Relaxed structures from a DFT study of CH3CH2CH2CH3 adsorbed on Si-terminated CoSi2(111)

They can include metastable forms and reference structures, such as a clean host or a free molecule. Learned potentials proposed many of the starting structures, and made any amorphous part.

A slab (C4Co36H10Si72), relaxed in rev-vdW-DF2 with the first 54 atoms held:
122
Lattice="11.3475 0 0 -5.6737 9.8272 0 0 0 27.5" pbc="T T F"
Si 0 2.184 6
Si 3.783 2.184 6
Si 7.565 2.184 6
Si -1.891 5.46 6
Si 1.891 5.46 6
Si 5.674 5.46 6
Si -3.782 8.735 6
Si 0 8.735 6
Si 3.783 8.735 6
Co 1.891 1.092 6.772
Co 5.674 1.092 6.772
Co 9.456 1.092 6.772
Co 0 4.368 6.772
Co 3.783 4.368 6.772
Co 7.565 4.368 6.772
Co -1.891 7.643 6.772
Co 1.891 7.643 6.772
Co 5.674 7.643 6.772
Si 0 0 7.544
Si 3.783 0 7.544
Si 7.565 0 7.544
Si -1.891 3.276 7.544
Si 1.891 3.276 7.544
Si 5.674 3.276 7.544
Si -3.783 6.552 7.544
Si 0 6.552 7.544
Si 3.783 6.552 7.544
Si 1.891 1.092 9.088
Si 5.674 1.092 9.088
Si 9.456 1.092 9.088
Si 0 4.368 9.088
Si 3.783 4.368 9.088
Si 7.565 4.368 9.088
Si -1.891 7.643 9.088
Si 1.891 7.643 9.088
Si 5.674 7.643 9.088
Co 0 0 9.861
Co 3.783 0 9.861
Co 7.565 0 9.861
Co -1.891 3.276 9.861
Co 1.891 3.276 9.861
Co 5.674 3.276 9.861
Co -3.783 6.552 9.861
Co 0 6.552 9.861
Co 3.783 6.552 9.861
Si 0 2.184 10.633
Si 3.783 2.184 10.633
Si 7.565 2.184 10.633
Si -1.891 5.46 10.633
Si 1.891 5.46 10.633
Si 5.674 5.46 10.633
Si -3.782 8.735 10.633
Si 0 8.735 10.633
Si 3.783 8.735 10.633
Si -1.856 3.255 12.194
Si 1.926 3.254 12.193
Si 5.71 3.255 12.193
Si -3.745 6.532 12.193
Si 0.034 6.532 12.193
Si 3.818 6.531 12.193
Si -5.637 9.807 12.193
Si -1.856 9.806 12.193
Si 1.926 9.807 12.193
Co 0.032 2.165 12.939
Co 3.815 2.163 12.937
Co 7.597 2.165 12.94
Co -1.859 5.441 12.939
Co 1.922 5.441 12.935
Co 5.708 5.441 12.936
Co -3.749 8.717 12.938
Co 0.031 8.718 12.938
Co 3.815 8.718 12.937
Si 1.918 1.076 13.715
Si 5.701 1.076 13.716
Si 9.483 1.077 13.716
Si 0.026 4.352 13.714
Si 3.81 4.352 13.704
Si 7.593 4.352 13.716
Si -1.864 7.628 13.716
Si 1.918 7.628 13.708
Si 5.701 7.628 13.711
Si 0.027 2.167 15.257
Si 3.811 2.166 15.256
Si 7.593 2.168 15.258
Si -1.863 5.444 15.258
Si 1.916 5.443 15.253
Si 5.705 5.443 15.253
Si -3.753 8.72 15.257
Si 0.026 8.72 15.256
Si 3.811 8.722 15.255
Co 1.917 1.077 16.018
Co 5.7 1.077 16.02
Co 9.483 1.076 16.02
Co 0.026 4.353 16.018
Co 3.809 4.352 16
Co 7.592 4.353 16.02
Co -1.865 7.628 16.02
Co 1.917 7.628 16.007
Co 5.702 7.629 16.013
Si -1.87 3.264 16.7
Si 1.913 3.265 16.689
Si 5.693 3.265 16.695
Si -3.763 6.54 16.701
Si 0.023 6.54 16.7
Si 3.805 6.537 16.672
Si -5.653 9.814 16.7
Si -1.87 9.816 16.701
Si 1.912 9.813 16.698
H 2.274 5.664 19.195
H 3.3 3.274 19.35
H 4.739 5.363 19.398
H 3.723 7.757 19.413
C 2.788 5.922 20.141
H 2.094 7.996 20.08
C 4.076 5.104 20.247
C 3.029 7.429 20.206
H 4.771 3.03 20.317
C 3.83 3.597 20.263
H 2.098 5.62 20.949
H 3.208 3.306 21.124
H 4.622 5.402 21.159
H 3.475 7.716 21.171

A slab (C4Co36H10Si72), relaxed in rev-vdW-DF2 with the first 54 atoms held:
122
Lattice="11.3475 0 0 -5.6737 9.8272 0 0 0 27.5" pbc="T T F"
Si 0 2.184 6
Si 3.783 2.184 6
Si 7.565 2.184 6
Si -1.891 5.46 6
Si 1.891 5.46 6
Si 5.674 5.46 6
Si -3.782 8.735 6
Si 0 8.735 6
Si 3.783 8.735 6
Co 1.891 1.092 6.772
Co 5.674 1.092 6.772
Co 9.456 1.092 6.772
Co 0 4.368 6.772
Co 3.783 4.368 6.772
Co 7.565 4.368 6.772
Co -1.891 7.643 6.772
Co 1.891 7.643 6.772
Co 5.674 7.643 6.772
Si 0 0 7.544
Si 3.783 0 7.544
Si 7.565 0 7.544
Si -1.891 3.276 7.544
Si 1.891 3.276 7.544
Si 5.674 3.276 7.544
Si -3.783 6.552 7.544
Si 0 6.552 7.544
Si 3.783 6.552 7.544
Si 1.891 1.092 9.088
Si 5.674 1.092 9.088
Si 9.456 1.092 9.088
Si 0 4.368 9.088
Si 3.783 4.368 9.088
Si 7.565 4.368 9.088
Si -1.891 7.643 9.088
Si 1.891 7.643 9.088
Si 5.674 7.643 9.088
Co 0 0 9.861
Co 3.783 0 9.861
Co 7.565 0 9.861
Co -1.891 3.276 9.861
Co 1.891 3.276 9.861
Co 5.674 3.276 9.861
Co -3.783 6.552 9.861
Co 0 6.552 9.861
Co 3.783 6.552 9.861
Si 0 2.184 10.633
Si 3.783 2.184 10.633
Si 7.565 2.184 10.633
Si -1.891 5.46 10.633
Si 1.891 5.46 10.633
Si 5.674 5.46 10.633
Si -3.782 8.735 10.633
Si 0 8.735 10.633
Si 3.783 8.735 10.633
Si -1.855 3.254 12.193
Si 1.927 3.255 12.193
Si 5.711 3.255 12.193
Si -3.747 6.529 12.193
Si 0.037 6.529 12.193
Si 3.819 6.531 12.194
Si -5.639 9.807 12.193
Si -1.855 9.807 12.193
Si 1.929 9.807 12.193
Co 0.032 2.165 12.938
Co 3.816 2.166 12.937
Co 7.599 2.165 12.938
Co -1.858 5.438 12.937
Co 1.925 5.44 12.939
Co 5.707 5.44 12.94
Co -3.751 8.716 12.935
Co 0.036 8.716 12.935
Co 3.816 8.716 12.939
Si 1.919 1.076 13.71
Si 5.702 1.076 13.71
Si 9.485 1.076 13.716
Si 0.029 4.351 13.714
Si 3.811 4.352 13.716
Si 7.593 4.351 13.715
Si -1.863 7.627 13.703
Si 1.92 7.627 13.715
Si 5.701 7.627 13.715
Si 0.029 2.167 15.256
Si 3.812 2.17 15.255
Si 7.596 2.167 15.257
Si -1.862 5.44 15.255
Si 1.922 5.442 15.257
Si 5.703 5.442 15.258
Si -3.756 8.718 15.253
Si 0.033 8.718 15.253
Si 3.812 8.719 15.258
Co 1.918 1.076 16.01
Co 5.703 1.077 16.011
Co 9.485 1.076 16.02
Co 0.029 4.351 16.017
Co 3.811 4.351 16.021
Co 7.593 4.351 16.019
Co -1.863 7.626 15.998
Co 1.92 7.628 16.019
Co 5.701 7.628 16.019
Si -1.868 3.264 16.701
Si 1.914 3.261 16.7
Si 5.697 3.261 16.699
Si -3.758 6.54 16.694
Si 0.022 6.539 16.688
Si 3.805 6.538 16.7
Si -5.648 9.815 16.701
Si -1.868 9.812 16.671
Si 1.912 9.815 16.701
H -0.517 8.684 19.23
H -2.994 8.933 19.345
H 4.099 1.229 19.376
H -1.918 6.567 19.375
H -0.322 6.353 20.13
C -1.273 6.902 20.205
C -1.061 8.412 20.156
C -2.367 9.204 20.218
C 3.521 0.888 20.252
H 2.567 1.436 20.252
H -0.406 8.725 20.99
H 4.085 1.187 21.15
H -1.762 6.601 21.145
H -2.942 8.89 21.107

A slab (C4Co36H10Si72), relaxed in rev-vdW-DF2 with the first 54 atoms held:
122
Lattice="11.3475 0 0 -5.6737 9.8272 0 0 0 27.5" pbc="T T F"
Si 0 2.184 6
Si 3.783 2.184 6
Si 7.565 2.184 6
Si -1.891 5.46 6
Si 1.891 5.46 6
Si 5.674 5.46 6
Si -3.782 8.735 6
Si 0 8.735 6
Si 3.783 8.735 6
Co 1.891 1.092 6.772
Co 5.674 1.092 6.772
Co 9.456 1.092 6.772
Co 0 4.368 6.772
Co 3.783 4.368 6.772
Co 7.565 4.368 6.772
Co -1.891 7.643 6.772
Co 1.891 7.643 6.772
Co 5.674 7.643 6.772
Si 0 0 7.544
Si 3.783 0 7.544
Si 7.565 0 7.544
Si -1.891 3.276 7.544
Si 1.891 3.276 7.544
Si 5.674 3.276 7.544
Si -3.783 6.552 7.544
Si 0 6.552 7.544
Si 3.783 6.552 7.544
Si 1.891 1.092 9.088
Si 5.674 1.092 9.088
Si 9.456 1.092 9.088
Si 0 4.368 9.088
Si 3.783 4.368 9.088
Si 7.565 4.368 9.088
Si -1.891 7.643 9.088
Si 1.891 7.643 9.088
Si 5.674 7.643 9.088
Co 0 0 9.861
Co 3.783 0 9.861
Co 7.565 0 9.861
Co -1.891 3.276 9.861
Co 1.891 3.276 9.861
Co 5.674 3.276 9.861
Co -3.783 6.552 9.861
Co 0 6.552 9.861
Co 3.783 6.552 9.861
Si 0 2.184 10.633
Si 3.783 2.184 10.633
Si 7.565 2.184 10.633
Si -1.891 5.46 10.633
Si 1.891 5.46 10.633
Si 5.674 5.46 10.633
Si -3.782 8.735 10.633
Si 0 8.735 10.633
Si 3.783 8.735 10.633
Si -1.857 3.255 12.193
Si 1.927 3.255 12.193
Si 5.711 3.256 12.193
Si -3.747 6.529 12.193
Si 0.035 6.531 12.193
Si 3.819 6.53 12.193
Si -5.639 9.805 12.193
Si -1.855 9.806 12.193
Si 1.927 9.806 12.194
Co 0.031 2.164 12.935
Co 3.818 2.165 12.936
Co 7.597 2.165 12.939
Co -1.86 5.441 12.938
Co 1.924 5.441 12.938
Co 5.707 5.44 12.938
Co -3.75 8.714 12.937
Co 0.033 8.716 12.939
Co 3.814 8.715 12.938
Si 1.919 1.076 13.704
Si 5.702 1.076 13.716
Si 9.483 1.075 13.713
Si 0.027 4.352 13.709
Si 3.81 4.352 13.713
Si 7.592 4.351 13.716
Si -1.864 7.627 13.715
Si 1.918 7.627 13.716
Si 5.701 7.627 13.714
Si 0.026 2.167 15.253
Si 3.814 2.167 15.253
Si 7.593 2.168 15.258
Si -1.864 5.443 15.257
Si 1.92 5.444 15.256
Si 5.703 5.443 15.257
Si -3.754 8.716 15.255
Si 0.028 8.718 15.258
Si 3.809 8.717 15.256
Co 1.918 1.076 15.999
Co 5.701 1.076 16.02
Co 9.482 1.076 16.016
Co 0.026 4.351 16.009
Co 3.811 4.353 16.015
Co 7.592 4.352 16.02
Co -1.865 7.627 16.019
Co 1.918 7.627 16.02
Co 5.7 7.627 16.017
Si -1.868 3.262 16.7
Si 1.914 3.261 16.677
Si 5.694 3.263 16.7
Si -3.762 6.539 16.701
Si 0.021 6.536 16.698
Si 3.804 6.538 16.7
Si -5.652 9.815 16.687
Si -1.872 9.816 16.694
Si 1.913 9.814 16.699
H 0.28 2.013 19.127
H -4.195 9.517 19.263
H 2.742 1.882 19.448
H 1.553 4.194 19.508
C 0.723 2.266 20.11
H -0.122 4.285 20.09
C 1.934 0.022 20.211
C 0.844 3.782 20.247
C 2.062 1.543 20.253
H -2.762 9.354 20.3
H 0.016 1.879 20.865
H -4.38 9.483 21.029
H 2.541 1.849 21.201
H 1.215 4.06 21.246

A slab (C4Co36H10Si72), relaxed in rev-vdW-DF2 with the first 54 atoms held:
122
Lattice="11.3475 0 0 -5.6737 9.8272 0 0 0 27.5" pbc="T T F"
Si 0 2.184 6
Si 3.783 2.184 6
Si 7.565 2.184 6
Si -1.891 5.46 6
Si 1.891 5.46 6
Si 5.674 5.46 6
Si -3.782 8.735 6
Si 0 8.735 6
Si 3.783 8.735 6
Co 1.891 1.092 6.772
Co 5.674 1.092 6.772
Co 9.456 1.092 6.772
Co 0 4.368 6.772
Co 3.783 4.368 6.772
Co 7.565 4.368 6.772
Co -1.891 7.643 6.772
Co 1.891 7.643 6.772
Co 5.674 7.643 6.772
Si 0 0 7.544
Si 3.783 0 7.544
Si 7.565 0 7.544
Si -1.891 3.276 7.544
Si 1.891 3.276 7.544
Si 5.674 3.276 7.544
Si -3.783 6.552 7.544
Si 0 6.552 7.544
Si 3.783 6.552 7.544
Si 1.891 1.092 9.088
Si 5.674 1.092 9.088
Si 9.456 1.092 9.088
Si 0 4.368 9.088
Si 3.783 4.368 9.088
Si 7.565 4.368 9.088
Si -1.891 7.643 9.088
Si 1.891 7.643 9.088
Si 5.674 7.643 9.088
Co 0 0 9.861
Co 3.783 0 9.861
Co 7.565 0 9.861
Co -1.891 3.276 9.861
Co 1.891 3.276 9.861
Co 5.674 3.276 9.861
Co -3.783 6.552 9.861
Co 0 6.552 9.861
Co 3.783 6.552 9.861
Si 0 2.184 10.633
Si 3.783 2.184 10.633
Si 7.565 2.184 10.633
Si -1.891 5.46 10.633
Si 1.891 5.46 10.633
Si 5.674 5.46 10.633
Si -3.782 8.735 10.633
Si 0 8.735 10.633
Si 3.783 8.735 10.633
Si -1.855 3.254 12.193
Si 1.927 3.254 12.194
Si 5.71 3.252 12.193
Si -3.746 6.53 12.193
Si 0.037 6.531 12.193
Si 3.817 6.53 12.193
Si -5.638 9.807 12.193
Si -1.854 9.807 12.193
Si 1.927 9.806 12.193
Co 0.033 2.165 12.939
Co 3.815 2.164 12.94
Co 7.598 2.163 12.938
Co -1.857 5.439 12.937
Co 1.924 5.44 12.939
Co 5.706 5.438 12.935
Co -3.749 8.718 12.935
Co 0.034 8.717 12.938
Co 3.814 8.716 12.937
Si 1.919 1.076 13.715
Si 5.701 1.075 13.716
Si 9.484 1.076 13.715
Si 0.028 4.351 13.716
Si 3.809 4.351 13.716
Si 7.593 4.351 13.709
Si -1.863 7.627 13.709
Si 1.919 7.627 13.715
Si 5.701 7.627 13.704
Si 0.029 2.167 15.258
Si 3.812 2.166 15.258
Si 7.594 2.164 15.256
Si -1.859 5.441 15.255
Si 1.92 5.442 15.257
Si 5.701 5.439 15.253
Si -3.752 8.722 15.253
Si 0.03 8.719 15.256
Si 3.809 8.719 15.255
Co 1.919 1.076 16.02
Co 5.701 1.075 16.02
Co 9.484 1.075 16.019
Co 7.593 4.349 16.009
Co 0.027 4.351 16.021
Co 3.81 4.351 16.02
Co -1.863 7.628 16.008
Co 1.918 7.627 16.018
Co 5.7 7.627 16
Si -1.87 3.263 16.699
Si 1.913 3.263 16.7
Si 5.698 3.264 16.701
Si -3.762 6.539 16.669
Si 0.02 6.539 16.7
Si 3.806 6.538 16.692
Si -5.651 9.811 16.694
Si -1.87 9.811 16.7
Si 1.914 9.813 16.701
H -2.576 5.625 19.324
H 6.182 5.845 19.26
H -3.745 7.895 19.326
H 5.018 8.097 19.415
C -2.567 6.297 20.198
C 6.234 6.459 20.18
H 4.075 6.816 20.211
H -1.626 6.867 20.169
C -3.786 7.217 20.201
C 5.019 7.38 20.253
H 6.211 5.742 21.02
H -2.551 5.662 21.098
H -3.756 7.874 21.088
H 5.02 7.964 21.187

A slab (C4Co36H10Si72), relaxed in rev-vdW-DF2 with the first 54 atoms held:
122
Lattice="11.3475 0 0 -5.6737 9.8272 0 0 0 27.5" pbc="T T F"
Si 0 2.184 6
Si 3.783 2.184 6
Si 7.565 2.184 6
Si -1.891 5.46 6
Si 1.891 5.46 6
Si 5.674 5.46 6
Si -3.782 8.735 6
Si 0 8.735 6
Si 3.783 8.735 6
Co 1.891 1.092 6.772
Co 5.674 1.092 6.772
Co 9.456 1.092 6.772
Co 0 4.368 6.772
Co 3.783 4.368 6.772
Co 7.565 4.368 6.772
Co -1.891 7.643 6.772
Co 1.891 7.643 6.772
Co 5.674 7.643 6.772
Si 0 0 7.544
Si 3.783 0 7.544
Si 7.565 0 7.544
Si -1.891 3.276 7.544
Si 1.891 3.276 7.544
Si 5.674 3.276 7.544
Si -3.783 6.552 7.544
Si 0 6.552 7.544
Si 3.783 6.552 7.544
Si 1.891 1.092 9.088
Si 5.674 1.092 9.088
Si 9.456 1.092 9.088
Si 0 4.368 9.088
Si 3.783 4.368 9.088
Si 7.565 4.368 9.088
Si -1.891 7.643 9.088
Si 1.891 7.643 9.088
Si 5.674 7.643 9.088
Co 0 0 9.861
Co 3.783 0 9.861
Co 7.565 0 9.861
Co -1.891 3.276 9.861
Co 1.891 3.276 9.861
Co 5.674 3.276 9.861
Co -3.783 6.552 9.861
Co 0 6.552 9.861
Co 3.783 6.552 9.861
Si 0 2.184 10.633
Si 3.783 2.184 10.633
Si 7.565 2.184 10.633
Si -1.891 5.46 10.633
Si 1.891 5.46 10.633
Si 5.674 5.46 10.633
Si -3.782 8.735 10.633
Si 0 8.735 10.633
Si 3.783 8.735 10.633
Si -1.855 3.254 12.193
Si 1.927 3.255 12.194
Si 5.709 3.254 12.193
Si -3.746 6.531 12.193
Si 0.038 6.532 12.193
Si 3.817 6.531 12.193
Si -5.638 9.807 12.193
Si -1.854 9.807 12.193
Si 1.927 9.805 12.193
Co 0.033 2.165 12.939
Co 3.815 2.164 12.939
Co 7.598 2.163 12.937
Co -1.856 5.441 12.935
Co 1.924 5.441 12.939
Co 5.705 5.44 12.935
Co -3.749 8.717 12.937
Co 0.034 8.717 12.938
Co 3.814 8.717 12.938
Si 1.919 1.076 13.716
Si 5.701 1.076 13.715
Si 9.484 1.076 13.715
Si 0.029 4.351 13.715
Si 3.809 4.351 13.715
Si 7.593 4.351 13.703
Si -1.863 7.628 13.711
Si 1.919 7.627 13.716
Si 5.701 7.628 13.709
Si 0.03 2.166 15.258
Si 3.811 2.167 15.258
Si 7.594 2.164 15.255
Si -1.858 5.443 15.253
Si 1.92 5.444 15.258
Si 5.699 5.442 15.252
Si -3.753 8.721 15.255
Si 0.031 8.719 15.257
Si 3.81 8.719 15.256
Co 1.919 1.076 16.021
Co 5.701 1.076 16.019
Co 9.484 1.076 16.018
Co 0.028 4.352 16.019
Co 3.809 4.352 16.019
Co 7.593 4.351 15.998
Co -1.862 7.628 16.012
Co 1.919 7.627 16.02
Co 5.7 7.628 16.009
Si -1.87 3.264 16.69
Si 1.913 3.263 16.7
Si 5.697 3.265 16.692
Si -3.76 6.537 16.671
Si 0.02 6.539 16.701
Si 3.807 6.539 16.701
Si -5.652 9.812 16.7
Si -1.869 9.813 16.7
Si 1.914 9.815 16.701
H 7.367 3.169 19.341
H -2.565 5.279 19.288
H 6.307 5.545 19.287
H -3.613 7.659 19.413
H 8.921 2.936 20.172
C 7.971 3.491 20.205
C 8.194 5.001 20.184
C 6.891 5.801 20.192
H 6.163 7.864 20.216
C 7.113 7.31 20.256
H 6.273 5.48 21.049
H 7.434 3.184 21.116
H -2.537 5.3 21.051
H -3.713 7.594 21.183
